Relaxed point defects in Zr3SnO8 (Cmmm)

Each is one defect in a periodic cell, named by the atoms that it adds and removes. Nearby atoms may have rearranged, and its site needn't be the most stable one. Unless it was free, the lattice is the bulk crystal's, which may come from another functional.

One Zr vacancy (O64Sn8Zr23, net moment 2 μB), relaxed in r2SCAN:
95
Lattice="6.8317 -6.8722 -6.4898 13.6634 0 -12.9797 0 13.7444 12.9797" pbc="T T T"
Zr 17.08 -3.353 -14.577
Sn 13.663 -3.382 -12.966
O 15.755 -3.368 -12.915
O 17.08 1.387 -11.528
O 13.697 -4.728 -11.367
O 13.671 -2.056 -11.383
Zr 13.713 0.068 -11.323
O 17.08 -1.303 -11.147
Zr 13.651 -3.362 -9.736
O 11.587 -3.344 -9.737
O 14.889 0.032 -9.74
O 12.31 0.116 -9.737
O 10.248 -1.242 -8.156
Zr 13.721 0.065 -8.155
Zr 10.248 -3.31 -8.115
O 13.65 2.173 -8.07
Zr 17.08 3.278 -8.104
O 13.639 4.804 -8.083
O 10.248 1.431 -8.034
O 8.894 -3.386 -6.528
O 8.191 0.036 -6.482
Sn 10.248 -0.018 -6.52
O 12.305 0.036 -6.482
Sn 13.665 3.49 -6.476
O 15.731 3.46 -6.461
Sn 17.08 6.832 -6.465
O 11.573 3.504 -6.425
O 10.248 -1.378 -4.969
O 17.08 8.303 -4.962
O 6.807 -4.696 -4.918
O 6.814 -2.067 -4.898
Zr 6.858 0.034 -4.885
O 13.632 2.144 -4.877
Zr 10.248 3.165 -4.857
O 13.657 4.816 -4.893
O 10.248 1.224 -4.835
O 17.08 5.622 -4.826
Zr 13.615 6.941 -4.834
O 10.248 6.009 -3.518
O 4.721 -3.354 -3.249
Zr 6.843 -3.391 -3.246
Zr 3.417 0.01 -3.235
O 5.514 0.02 -3.246
O 8.178 -0.035 -3.246
O 8.95 3.467 -3.232
O 11.546 3.467 -3.232
Zr 13.677 3.51 -3.246
O 12.439 6.904 -3.25
O 15.018 6.988 -3.247
Zr 17.08 7.055 -3.247
O 3.417 1.445 -1.72
Zr 13.607 6.937 -1.665
Zr 6.853 0.036 -1.606
O 6.868 2.146 -1.613
Zr 10.248 3.142 -1.64
O 6.835 4.82 -1.605
O 13.678 9.045 -1.58
O 13.689 11.676 -1.593
O 3.417 -1.248 -1.532
O 10.248 8.191 -1.483
Sn 3.417 0.238 -0.108
O 8.927 3.542 -0.081
O 1.372 0.027 -0.015
O 5.461 0.027 -0.015
O 4.771 3.486 -0.038
Sn 6.833 3.497 -0.02
O 8.211 6.881 0.012
O 12.285 6.881 0.012
O 11.598 10.332 0.029
Sn 10.248 7.118 0.13
O 10.248 5.627 1.546
O 6.858 2.177 1.572
Zr 3.417 3.32 1.607
O 6.851 4.806 1.592
Zr 6.806 6.906 1.604
Zr 10.248 10.431 1.626
O 10.248 8.318 1.732
O 2.093 3.501 3.247
O 4.74 3.501 3.247
Zr 6.822 3.482 3.243
Zr 3.417 6.537 3.244
O 5.487 6.837 3.244
O 8.151 6.892 3.244
O 8.91 10.401 3.243
O 3.417 8.089 4.84
Zr 6.812 6.908 4.884
O 6.797 9.018 4.877
O 6.83 11.692 4.885
O 3.417 5.473 4.961
O 4.737 10.415 6.409
O 1.364 6.9 6.476
O 5.469 6.9 6.476
Sn 6.832 10.369 6.47
Zr 3.417 10.393 8.082
O 2.112 10.39 9.731
